Relaxed structures from a DFT study of Cl on O's site in amorphous In-Ga-Zn oxide (In:Ga:Zn = 10:1:1)

They can include metastable forms and reference structures, such as a clean host or a free molecule. Learned potentials proposed many of the starting structures, and made any amorphous part.

A periodic cell (ClGa6In60O104Zn6, charge +1), relaxed in r2SCAN:
177
Lattice="13.4252 0 0 0 13.4252 0 0 0 13.4252" pbc="T T T"
In 10.571 3.25 0.023
O 7.019 5.763 0.045
O 6.387 10.515 0.078
O 11.474 12.396 0.134
O 12.498 3.952 0.237
O 5.848 0.24 0.267
In 0.489 2.38 0.552
In 9.154 5.965 0.605
O 1.84 0.352 0.723
O 9.973 1.396 0.709
O 0.754 6.299 0.662
O 3.249 9.248 0.917
O 11.033 6.857 1.119
In 2.588 7.163 1.052
In 3.881 13.184 1.186
In 6.084 2.143 1.267
In 7.154 12.339 1.285
O 0.963 10.994 1.441
O 9.447 4.122 1.541
O 3.807 5.518 1.645
O 4.105 1.88 1.727
In 5.806 5.903 1.697
O 10.409 9.711 1.705
In 12.35 10.582 1.659
In 12.798 5.272 1.832
In 11.112 0.236 1.939
In 3.012 3.617 1.947
In 5.413 9.817 1.924
O 12.971 1.311 2.122
O 0.987 3.709 2.253
O 5.343 11.997 2.361
O 8.874 12.482 2.436
O 6.209 4.013 2.51
O 5.985 7.776 2.454
In 0.877 13.067 2.648
O 7.472 1.546 2.702
In 2.252 9.989 2.785
O 7.328 9.983 2.944
O 2.763 12.141 2.893
O 12.286 12.25 2.946
In 8.231 3.482 3.038
O 2.155 7.756 3.025
In 11.034 7.92 2.964
O 12.675 9.178 3.243
Cl 8.49 6.089 3.29
In 9.306 10.594 3.302
O 12.519 6.47 3.505
Ga 7.48 8.253 3.587
O 11.857 3.798 3.67
O 4.267 9.775 3.721
O 1.717 1.186 3.871
In 0.166 2.585 3.917
O 10.581 0.934 3.958
In 8.561 0.415 4.064
O 9.385 8.59 4.119
O 3.504 3.437 4.275
Zn 5.268 4.194 4.268
In 4.137 12.01 4.427
In 0.465 7.957 4.485
In 3.67 7.918 4.552
Zn 10.714 2.735 4.811
O 1.758 9.617 4.795
O 4.651 0.66 4.903
Ga 3.141 1.707 4.908
O 8.737 2.756 4.946
O 4.42 5.936 4.86
O 10.04 11.693 4.88
O 0.801 4.222 5.112
In 11.715 12.888 5.108
In 12.408 5.229 5.242
O 6.928 7.833 5.29
O 0.232 12.358 5.274
O 6.681 4.616 5.461
In 2.582 5.03 5.618
O 12.63 1.439 5.826
O 2.119 7.104 5.8
O 7.872 13.248 5.871
O 5.367 11.501 5.983
O 12.96 7.018 6.115
O 2.709 12.199 6.245
O 8.028 10.027 6.254
Ga 7.744 3.456 6.385
O 11.141 3.99 6.412
In 6.05 9.594 6.362
In 1.051 10.72 6.368
In 5.983 0.334 6.483
In 5.859 6.306 6.463
O 10.397 6.912 6.463
O 4.531 8.153 6.532
In 8.824 8.183 6.502
O 2.282 1.835 6.555
In 9.044 11.68 6.734
In 0.978 0.226 6.785
O 12.739 9.629 6.891
Ga 11.857 8.043 7.245
O 6.707 2.186 7.25
O 10.904 12.41 7.449
In 12.219 2.583 7.558
O 8.571 4.485 7.653
O 2.769 5.064 7.726
In 2.7 7.847 7.682
In 3.907 11.379 7.773
O 0.181 4.094 7.902
In 10.436 5.413 7.894
O 7.117 7.459 7.909
O 10.296 9.172 8.005
O 2.329 9.883 8.018
Zn 12.036 10.958 8.126
O 0.414 12.033 8.085
In 1.965 3.028 8.287
O 5.686 4.947 8.282
O 5.25 13.018 8.258
O 5.642 10.162 8.418
O 0.358 1.516 8.731
O 8.397 11.945 8.743
O 12.194 6.991 8.796
O 10.822 1.684 8.857
O 3.784 2.373 8.982
In 5.894 2.879 9.066
In 0.484 5.642 9.127
In 7.573 5.696 9.113
Zn 6.547 11.812 9.165
In 9.918 13.238 9.187
O 4.14 7.339 9.287
O 1.484 7.46 9.418
O 11.063 4.271 9.537
In 3.945 5.232 9.511
O 9.441 6.587 9.577
In 5.972 8.45 9.597
In 1.313 11.067 9.741
O 3.154 12.01 9.672
In 4.035 0.445 9.845
In 9.746 8.741 9.943
O 12.686 10.24 9.955
In 9.571 2.889 10.201
O 7.655 3.77 10.178
O 5.868 1.264 10.347
O 2.045 4.441 10.345
In 12.519 1.354 10.419
In 13.162 8.235 10.523
O 8.812 0.89 10.742
O 7.737 9.049 10.663
O 11.4 12.948 10.693
O 6.488 6.476 10.778
In 11.037 5.821 10.949
O 4.792 4.01 11.006
In 3.091 8.075 10.98
O 13.185 6.036 11.13
O 6.298 11.853 11.114
O 11.188 7.887 11.305
O 4.776 9.289 11.27
O 1.538 9.402 11.314
O 3.037 1.058 11.552
O 10.984 2.216 11.64
Zn 3.189 2.989 11.556
O 10.021 10.283 11.603
O 0.862 11.995 11.748
In 12.085 11.269 11.809
In 6.98 0.649 11.893
In 6.612 4.408 11.927
In 8.005 10.745 11.938
Zn 7.458 7.464 12.037
O 0.25 1.414 12.107
Ga 5.047 10.893 12.141
Ga 1.62 0.183 12.296
O 9.751 4.867 12.273
In 1.293 5.25 12.345
In 10.15 0.234 12.408
O 2.917 6.652 12.41
O 7.03 2.629 12.922
O 3.626 11.737 12.948
O 8.329 12.607 12.885
O 12.556 9.682 13.12
In 1.881 10.522 13.063
O 2.201 3.521 13.203
In 10.674 8.696 13.214
O 8.74 7.908 13.286

A periodic cell (ClGa6In60O104Zn6, charge +1), relaxed in HSE06:
177
Lattice="13.4252 0 0 0 13.4252 0 0 0 13.4252" pbc="T T T"
In 10.543 3.25 0.039
O 7.011 5.764 0.028
O 6.41 10.481 0.073
O 11.468 12.426 0.114
O 5.87 0.256 0.274
O 12.449 3.98 0.262
In 0.467 2.459 0.493
In 9.158 5.963 0.598
O 0.79 6.331 0.62
O 1.905 0.321 0.7
O 9.981 1.392 0.708
O 3.271 9.238 0.946
O 11.031 6.87 1.125
In 2.615 7.172 1.071
In 7.128 12.292 1.237
In 3.919 13.173 1.172
In 6.113 2.157 1.281
O 0.986 10.956 1.43
O 9.388 4.123 1.526
O 3.822 5.514 1.635
O 4.126 1.903 1.696
In 5.819 5.9 1.687
O 10.422 9.729 1.715
In 12.373 10.569 1.686
In 12.807 5.357 1.763
In 11.182 0.262 1.897
In 3.022 3.618 1.915
O 13.015 1.341 2.04
In 5.413 9.798 1.954
O 1.004 3.751 2.21
O 5.325 11.964 2.316
O 8.796 12.446 2.417
O 6.222 4.039 2.524
O 6.016 7.759 2.453
In 0.92 13.106 2.56
O 7.47 1.611 2.738
In 2.26 9.986 2.796
O 2.758 12.14 2.906
O 12.366 12.283 2.914
O 2.151 7.747 3.042
In 11.022 7.925 2.967
O 7.305 9.967 2.982
In 8.245 3.522 3.093
O 12.663 9.162 3.245
Cl 8.532 6.094 3.309
In 9.28 10.59 3.286
O 12.511 6.457 3.473
Ga 7.489 8.24 3.611
O 11.849 3.756 3.702
O 4.245 9.755 3.736
O 10.566 0.891 3.881
O 1.677 1.197 3.861
In 0.183 2.633 3.855
In 8.555 0.401 4
O 9.384 8.6 4.099
O 3.491 3.425 4.3
Zn 5.253 4.195 4.269
In 0.454 7.954 4.478
In 4.071 12.005 4.472
In 3.645 7.915 4.581
O 1.717 9.623 4.791
O 4.596 0.642 4.937
Ga 3.094 1.702 4.921
Zn 10.777 2.645 4.877
O 4.408 5.941 4.88
O 10.032 11.693 4.857
O 8.79 2.782 4.971
O 0.804 4.23 5.108
In 11.696 12.895 5.067
In 12.4 5.212 5.206
O 6.947 7.84 5.319
O 0.167 12.36 5.386
O 6.68 4.607 5.462
In 2.577 5.038 5.62
O 12.478 1.467 5.823
O 2.11 7.11 5.841
O 7.835 13.248 5.793
O 5.338 11.48 5.976
O 12.906 7.017 6.055
O 8.027 10.033 6.326
O 2.677 12.166 6.259
Ga 7.757 3.459 6.387
In 6.048 9.6 6.36
In 1.03 10.705 6.39
In 5.98 0.344 6.471
O 11.176 4.036 6.457
In 5.875 6.302 6.455
O 10.365 6.939 6.513
O 4.542 8.149 6.532
O 2.211 1.788 6.556
In 8.809 8.202 6.586
In 9.018 11.727 6.703
In 0.922 0.199 6.86
O 12.743 9.607 6.924
O 6.71 2.186 7.245
Ga 11.854 8.028 7.248
O 10.868 12.386 7.474
In 12.213 2.599 7.581
O 8.569 4.495 7.656
O 2.795 4.996 7.705
In 2.72 7.872 7.695
In 3.897 11.376 7.773
In 10.429 5.415 7.906
O 7.117 7.445 7.926
O 0.204 4.063 7.967
O 2.331 9.883 8.026
O 10.307 9.163 8.063
Zn 12.014 10.937 8.142
O 0.406 12.003 8.135
O 5.232 13.019 8.227
In 1.978 3.004 8.263
O 5.704 4.939 8.274
O 5.629 10.151 8.414
O 0.334 1.492 8.731
O 8.351 12.052 8.684
O 12.23 6.985 8.792
O 10.827 1.689 8.881
O 3.788 2.356 8.963
In 5.902 2.869 9.063
In 0.503 5.636 9.14
In 7.582 5.686 9.121
Zn 6.528 11.815 9.154
In 9.913 13.248 9.187
O 4.145 7.33 9.285
O 1.501 7.453 9.42
In 3.963 5.226 9.474
O 11.049 4.281 9.552
O 9.447 6.579 9.596
In 5.981 8.444 9.589
O 3.145 12.022 9.654
In 4.04 0.441 9.83
In 1.32 11.062 9.768
In 9.753 8.714 9.979
O 12.701 10.23 9.994
In 9.584 2.892 10.22
O 7.666 3.761 10.184
O 5.873 1.244 10.331
O 2.084 4.486 10.347
In 12.505 1.334 10.428
In 13.166 8.226 10.496
O 7.74 9.042 10.663
O 11.384 12.941 10.699
O 8.818 0.906 10.755
O 6.5 6.467 10.77
O 4.808 4.005 10.967
In 11.053 5.817 10.961
In 3.105 8.075 10.974
O 13.206 6.034 11.129
O 6.304 11.825 11.107
O 11.211 7.876 11.319
O 4.793 9.265 11.261
O 1.563 9.399 11.328
O 3.027 1.064 11.516
Zn 3.194 2.994 11.526
O 10.014 10.268 11.611
O 10.99 2.217 11.657
In 12.083 11.27 11.822
O 0.878 11.994 11.761
In 6.981 0.673 11.892
In 6.604 4.414 11.912
In 8.01 10.747 11.919
Zn 7.443 7.471 12.046
O 0.259 1.418 12.099
Ga 5.072 10.859 12.138
Ga 1.63 0.191 12.287
O 9.777 4.874 12.285
In 1.365 5.305 12.31
In 10.135 0.239 12.407
O 2.966 6.686 12.427
O 6.991 2.641 12.912
O 3.661 11.71 12.94
O 8.316 12.608 12.855
O 12.523 9.707 13.148
In 1.916 10.525 13.065
O 2.193 3.545 13.17
In 10.673 8.705 13.222
O 8.763 7.886 13.275

A periodic cell (ClGa6In60O104Zn6, charge -1), relaxed in r2SCAN:
177
Lattice="13.4252 0 0 0 13.4252 0 0 0 13.4252" pbc="T T T"
In 10.616 3.379 0.133
O 6.951 5.705 0.072
O 11.443 12.508 0.121
O 5.836 0.31 0.281
O 12.599 3.928 0.306
In 9.033 6.095 0.346
In 0.594 2.315 0.591
O 1.057 6.295 0.634
O 1.873 0.406 0.704
O 10.021 1.5 0.788
O 5.291 7.879 0.769
O 2.938 9.323 0.766
O 10.85 7.014 0.907
In 2.979 7.189 0.931
In 7.129 12.386 1.231
In 3.88 13.219 1.185
In 6.161 2.231 1.306
O 9.348 4.353 1.484
O 0.859 11.1 1.502
O 4.021 5.51 1.733
O 10.306 9.736 1.702
In 12.256 10.579 1.673
O 4.181 1.902 1.788
In 13.18 5.231 1.8
In 5.413 9.754 1.752
In 3.134 3.672 1.93
In 6.017 6.149 1.927
In 11.168 0.299 1.966
O 13.055 1.26 2.185
O 1.111 3.626 2.294
O 5.343 11.941 2.325
O 7.63 1.643 2.641
O 6.325 4.063 2.569
O 8.669 12.354 2.578
In 2.225 9.944 2.687
In 11.003 7.818 2.828
O 7.228 9.569 2.819
In 0.846 12.976 2.816
O 2.175 7.69 2.946
O 2.784 12.118 2.869
O 12.181 12.219 2.959
In 8.338 3.609 3.115
O 12.612 9.098 3.168
O 12.542 6.388 3.329
In 9.105 10.433 3.336
Ga 7.499 7.807 3.394
O 4.271 9.638 3.544
O 11.851 3.599 3.721
O 10.553 0.796 4.033
O 1.76 1.128 3.964
In 0.219 2.538 3.986
O 9.291 8.336 3.982
In 8.49 0.45 4.076
Zn 5.263 4.225 4.221
O 3.513 3.428 4.319
Cl 9.409 5.54 4.307
In 4.207 11.981 4.34
In 0.437 7.919 4.396
In 3.561 7.903 4.551
O 1.751 9.592 4.711
O 4.721 0.63 4.921
Ga 3.214 1.695 4.942
Zn 10.71 2.602 4.91
O 4.357 5.928 4.883
O 10.122 11.316 4.912
O 8.715 2.607 5.026
O 0.75 4.294 5.055
In 12.276 5.196 5.112
O 0.247 12.357 5.13
In 11.651 12.716 5.121
O 6.833 7.687 5.162
O 6.606 4.553 5.53
In 2.538 5.014 5.647
O 2.007 7.098 5.829
O 7.892 13.062 5.83
O 12.666 1.424 5.865
O 12.722 7.056 5.908
O 5.344 11.406 5.921
In 8.668 7.962 6.219
O 8.027 9.885 6.209
O 2.717 12.211 6.183
In 6.037 9.512 6.329
In 1.083 10.733 6.295
Ga 7.756 3.443 6.41
In 6.074 0.298 6.502
O 11.148 3.977 6.463
In 5.774 6.244 6.499
O 4.471 8.146 6.487
O 2.293 1.868 6.563
In 0.988 0.244 6.681
O 10.339 7.056 6.722
O 12.813 9.647 6.834
In 9.118 11.492 6.757
Ga 11.847 8.127 7.231
O 6.755 2.152 7.295
O 10.92 12.48 7.353
In 12.285 2.608 7.584
O 8.516 4.531 7.682
O 2.836 5.091 7.739
In 2.68 7.866 7.681
In 3.914 11.377 7.718
O 7.067 7.437 7.839
O 0.246 4.139 7.879
In 10.397 5.391 7.901
O 2.316 9.912 7.974
O 0.402 12.077 7.98
O 10.481 9.469 8.089
Zn 11.995 10.939 8.099
O 5.291 12.965 8.232
In 2.003 3.047 8.332
O 5.68 4.995 8.367
O 5.607 10.139 8.366
O 8.406 12.063 8.662
O 0.377 1.575 8.795
O 12.268 7.092 8.777
O 10.843 1.784 8.9
O 3.824 2.353 8.945
In 5.901 2.944 9.059
In 0.465 5.671 9.142
Zn 6.596 11.702 9.145
In 9.918 13.349 9.123
In 7.557 5.798 9.199
O 4.145 7.426 9.265
O 1.508 7.469 9.424
O 11.111 4.352 9.563
In 3.936 5.343 9.587
O 9.449 6.655 9.564
In 6.023 8.48 9.623
O 3.147 12.037 9.619
In 1.286 11.148 9.681
In 4.106 0.437 9.802
In 9.707 8.816 9.885
O 12.709 10.339 9.95
O 7.664 3.866 10.216
O 5.897 1.326 10.317
In 9.606 3.004 10.311
O 2.05 4.431 10.326
O 7.757 9.452 10.294
In 12.525 1.413 10.466
In 13.164 8.315 10.479
O 8.832 0.992 10.745
O 11.37 13.026 10.67
In 11.055 5.94 10.936
O 6.452 6.677 10.855
O 4.788 4.032 10.995
In 3.106 8.19 10.963
O 6.235 11.974 11.07
O 13.211 6.095 11.152
O 11.182 7.999 11.265
O 4.822 9.356 11.294
O 1.519 9.47 11.253
O 3.107 1.055 11.516
Zn 3.237 2.971 11.57
O 10.002 10.381 11.634
O 11.02 2.287 11.73
O 0.833 12.074 11.708
In 12.031 11.351 11.793
In 6.974 0.696 11.875
In 6.577 4.425 11.948
In 7.965 10.785 11.893
O 0.332 1.47 12.096
Ga 4.992 11.013 12.099
O 9.802 4.858 12.195
O 3.072 6.612 12.234
Ga 1.686 0.206 12.275
In 1.404 5.28 12.283
In 10.133 0.349 12.432
Zn 6.58 7.593 12.648
O 7.04 2.642 12.907
O 3.553 11.796 12.927
O 8.325 12.677 12.857
O 8.498 8.021 12.999
In 10.492 8.827 13.148
O 12.501 9.777 13.114
In 1.699 10.593 13.051
O 2.279 3.539 13.212
O 6.389 10.648 13.421

A periodic cell (ClGa6In60O104Zn6, charge -1), relaxed in HSE06:
177
Lattice="13.4252 0 0 0 13.4252 0 0 0 13.4252" pbc="T T T"
In 10.62 3.387 0.136
O 6.958 5.705 0.063
O 11.434 12.554 0.079
O 5.824 0.316 0.281
In 9.045 6.095 0.337
O 12.598 3.865 0.387
In 0.614 2.277 0.606
O 1.915 0.418 0.668
O 1.066 6.221 0.67
O 10.055 1.507 0.794
O 5.304 7.9 0.778
O 2.862 9.287 0.754
O 10.826 7.037 0.931
In 2.948 7.183 0.948
In 7.101 12.378 1.2
In 3.875 13.209 1.18
In 6.161 2.234 1.306
O 9.329 4.349 1.466
O 0.866 11.095 1.522
O 4.03 5.524 1.722
O 10.323 9.743 1.698
In 12.283 10.535 1.7
O 4.187 1.925 1.782
In 3.152 3.69 1.815
In 5.455 9.745 1.775
In 11.229 0.308 1.932
In 13.212 5.165 1.853
In 6.026 6.166 1.913
O 13.116 1.214 2.216
O 1.168 3.577 2.302
O 5.329 11.922 2.304
O 7.627 1.685 2.638
O 6.316 4.08 2.56
O 8.606 12.346 2.56
In 2.242 9.931 2.679
In 11.002 7.785 2.849
O 7.245 9.558 2.841
O 2.786 12.12 2.876
O 12.154 12.197 2.939
In 0.84 12.93 2.905
O 2.176 7.676 2.968
In 8.32 3.645 3.109
O 12.597 9.062 3.181
O 12.556 6.36 3.336
In 9.118 10.439 3.285
Ga 7.525 7.801 3.427
O 4.259 9.614 3.518
O 11.912 3.588 3.736
In 8.506 0.464 4.015
O 10.563 0.794 4.01
In 0.263 2.532 4.006
O 9.311 8.357 3.998
O 1.75 1.09 4.061
Zn 5.258 4.234 4.217
Cl 9.441 5.553 4.265
In 4.202 11.976 4.344
O 3.537 3.419 4.434
In 0.444 7.905 4.395
In 3.56 7.906 4.562
O 1.73 9.588 4.691
O 4.705 0.609 4.944
Zn 10.723 2.61 4.894
O 4.374 5.949 4.888
O 10.054 11.36 4.882
Ga 3.216 1.693 5.001
O 8.729 2.638 5.006
O 0.79 4.289 5.066
In 12.324 5.18 5.134
O 0.208 12.324 5.103
In 11.621 12.702 5.102
O 6.883 7.711 5.199
O 6.628 4.576 5.51
In 2.571 5.022 5.661
O 7.841 13.114 5.757
O 12.675 1.409 5.892
O 12.732 7.048 5.904
O 2.029 7.103 5.853
O 5.316 11.356 5.91
O 2.694 12.175 6.147
In 8.705 8.008 6.256
In 1.069 10.708 6.289
Ga 7.761 3.459 6.394
In 6.048 9.504 6.375
O 8.03 9.897 6.357
In 6.066 0.347 6.503
O 11.174 3.974 6.466
In 5.81 6.256 6.485
O 4.487 8.142 6.488
In 0.979 0.209 6.632
O 2.3 1.799 6.633
O 10.344 7.04 6.724
In 9.041 11.598 6.702
O 12.806 9.633 6.822
Ga 11.859 8.105 7.246
O 6.744 2.184 7.285
O 10.882 12.46 7.333
In 12.287 2.595 7.601
O 8.509 4.531 7.682
O 2.828 5.051 7.741
In 2.7 7.886 7.691
In 3.899 11.384 7.691
O 0.238 4.131 7.908
In 10.382 5.373 7.888
O 7.064 7.438 7.856
O 0.396 12.071 7.947
O 2.314 9.916 7.958
O 10.528 9.402 8.14
Zn 11.967 10.914 8.083
O 5.269 12.974 8.194
In 1.984 3.031 8.337
O 5.692 4.997 8.356
O 5.579 10.145 8.387
O 8.361 12.161 8.611
O 12.297 7.079 8.786
O 0.343 1.605 8.855
O 10.817 1.786 8.889
O 3.821 2.39 8.961
In 5.906 2.957 9.061
In 0.488 5.67 9.147
Zn 6.573 11.72 9.14
In 9.916 13.355 9.121
In 7.558 5.805 9.202
O 4.139 7.418 9.28
O 1.513 7.471 9.413
In 3.94 5.332 9.547
O 11.078 4.357 9.556
O 9.45 6.652 9.565
In 6.022 8.487 9.634
O 3.11 12.08 9.556
In 1.273 11.167 9.666
In 4.089 0.458 9.759
In 9.703 8.795 9.909
O 12.718 10.356 9.957
O 7.668 3.879 10.226
O 5.892 1.315 10.287
In 9.599 3 10.297
O 2.064 4.453 10.333
O 7.765 9.463 10.295
In 13.166 8.325 10.447
In 12.504 1.417 10.496
O 11.351 13.032 10.662
O 8.822 1.006 10.752
O 6.469 6.697 10.847
In 11.068 5.946 10.914
O 4.795 4.059 10.981
In 3.099 8.188 10.969
O 13.218 6.081 11.146
O 6.231 11.964 11.073
O 1.519 9.474 11.239
O 11.202 7.998 11.268
O 4.812 9.35 11.289
O 3.082 1.064 11.461
Zn 3.226 2.983 11.52
O 9.996 10.375 11.65
O 10.999 2.3 11.725
O 0.843 12.072 11.704
In 12.017 11.362 11.796
In 6.952 0.71 11.863
In 6.568 4.436 11.944
In 7.971 10.804 11.879
O 0.311 1.454 12.12
Ga 5 10.993 12.107
O 9.855 4.884 12.212
Ga 1.687 0.214 12.253
In 1.405 5.292 12.281
O 3.034 6.644 12.263
In 10.109 0.37 12.431
Zn 6.602 7.598 12.652
O 8.302 12.697 12.838
O 6.983 2.645 12.894
O 3.562 11.764 12.938
O 8.52 8.009 12.996
In 1.685 10.594 13.047
O 12.487 9.807 13.127
O 2.273 3.537 13.185
In 10.499 8.826 13.155
O 6.409 10.637 13.416

A periodic cell (Ga6In60O105Zn6), relaxed in r2SCAN:
177
Lattice="13.4252 0 0 0 13.4252 0 0 0 13.4252" pbc="T T T"
O 6.37 10.487 0.084
In 10.398 3.304 0.205
O 11.469 12.443 0.161
O 5.907 0.275 0.315
O 12.368 3.965 0.311
In 0.437 2.465 0.52
O 0.77 6.321 0.645
O 1.881 0.403 0.698
O 9.89 1.389 0.797
In 9.006 6.077 0.806
O 3.222 9.306 0.918
In 2.62 7.202 1.039
O 10.994 6.886 1.141
In 3.925 13.213 1.195
In 6.184 2.2 1.311
In 7.15 12.277 1.267
O 0.96 11.049 1.434
O 3.792 5.526 1.581
O 4.159 1.904 1.682
In 5.818 5.987 1.721
In 12.343 10.607 1.693
O 9.402 4.255 1.792
In 12.805 5.312 1.827
O 10.395 9.748 1.77
In 3.048 3.625 1.872
In 11.162 0.272 1.951
In 5.37 9.809 2.004
O 12.99 1.359 2.093
O 1.018 3.74 2.23
O 5.367 11.97 2.365
O 6.082 4.055 2.469
O 7.821 6.319 2.624
O 8.71 12.415 2.599
In 0.913 13.118 2.565
O 5.411 7.767 2.688
O 7.343 9.652 2.847
In 2.223 10.028 2.813
O 7.47 1.856 2.866
O 2.788 12.203 2.873
O 2.198 7.79 3.01
In 11.097 7.938 2.969
O 12.36 12.291 2.956
O 12.759 9.15 3.179
In 8.082 3.912 3.33
In 9.186 10.488 3.402
O 12.559 6.464 3.528
Ga 7.561 7.921 3.491
O 11.889 3.797 3.72
O 4.194 9.891 3.806
O 10.583 0.844 3.949
O 1.693 1.174 3.9
In 0.214 2.632 3.91
In 8.521 0.582 4.029
O 9.412 8.37 4.112
O 3.471 3.397 4.305
Zn 5.243 4.096 4.251
In 3.884 7.816 4.359
In 0.546 7.936 4.47
In 4.094 12.016 4.473
Zn 10.823 2.649 4.844
O 1.643 9.693 4.779
O 4.647 0.661 4.947
O 4.498 5.809 4.932
O 10.202 11.421 4.932
Ga 3.117 1.68 4.951
O 8.886 2.763 5.015
In 11.704 12.832 5.083
O 0.805 4.235 5.161
O 6.886 4.527 5.23
O 7.027 7.69 5.244
In 12.407 5.251 5.284
O 0.206 12.382 5.391
In 2.604 5.024 5.616
O 2.239 7.119 5.685
O 12.529 1.483 5.822
O 7.949 13.235 5.831
O 5.416 11.523 5.983
O 13.055 7.035 6.141
O 8.055 10.008 6.065
In 6.085 9.582 6.288
O 2.718 12.208 6.274
Ga 7.845 3.425 6.406
In 5.963 6.258 6.412
O 4.608 8.135 6.416
In 8.871 8.157 6.423
In 1.053 10.729 6.412
In 6.052 0.291 6.471
O 11.167 4.051 6.499
O 10.469 6.896 6.483
O 2.228 1.835 6.581
In 9.084 11.631 6.706
In 0.933 0.239 6.862
O 12.747 9.645 6.969
O 6.746 2.189 7.239
Ga 11.891 8.047 7.237
O 10.904 12.422 7.484
In 12.201 2.59 7.585
O 8.585 4.57 7.619
In 2.754 7.861 7.577
O 2.742 5.092 7.726
In 3.946 11.373 7.768
O 7.162 7.465 7.874
O 0.167 4.087 7.985
In 10.486 5.449 7.993
O 10.248 9.162 7.99
O 2.377 9.876 8.005
O 5.715 4.933 8.187
Zn 12.042 10.988 8.169
O 0.432 12.031 8.153
In 1.955 3.041 8.31
O 5.283 13.026 8.261
O 5.688 10.152 8.366
O 8.387 11.958 8.684
O 0.327 1.512 8.758
O 12.194 7.004 8.798
O 10.807 1.71 8.921
O 3.799 2.373 8.934
In 5.906 2.873 9.054
In 0.509 5.689 9.118
In 7.588 5.715 9.099
O 4.148 7.364 9.21
Zn 6.56 11.793 9.175
In 9.9 13.24 9.198
O 1.49 7.513 9.374
In 3.986 5.265 9.454
In 5.997 8.451 9.558
O 11.037 4.287 9.667
O 9.448 6.577 9.651
O 3.189 11.997 9.674
In 4.042 0.448 9.822
In 1.334 11.072 9.782
In 9.752 8.727 9.947
O 12.674 10.253 9.989
O 7.65 3.785 10.164
In 9.553 2.894 10.293
O 2.087 4.484 10.331
O 5.855 1.283 10.373
In 12.46 1.399 10.461
In 13.146 8.242 10.522
O 7.741 9.055 10.645
O 6.452 6.511 10.694
O 11.374 12.973 10.727
O 8.794 0.881 10.758
O 4.813 4.017 10.937
In 3.083 8.117 10.9
In 11.008 5.803 11.115
O 13.192 6.051 11.133
O 6.32 11.855 11.124
O 4.771 9.319 11.214
O 11.19 7.885 11.342
O 1.535 9.432 11.322
O 2.997 1.101 11.483
Zn 3.183 3.025 11.505
O 10.026 10.292 11.601
O 10.928 2.245 11.768
In 12.069 11.289 11.83
O 0.865 12.028 11.763
In 6.973 0.635 11.908
In 6.606 4.408 11.926
Zn 7.433 7.432 12.021
In 8.007 10.697 11.973
O 0.231 1.449 12.11
Ga 5.052 10.89 12.138
Ga 1.616 0.228 12.289
In 1.35 5.318 12.316
O 9.654 4.918 12.431
O 2.933 6.73 12.374
In 10.128 0.268 12.454
O 7.085 2.641 12.912
O 3.654 11.785 12.93
O 8.342 12.577 12.902
In 1.906 10.563 13.076
O 2.179 3.546 13.153
O 12.518 9.716 13.155
O 8.703 7.972 13.258
In 10.648 8.716 13.251
O 6.901 5.851 13.374
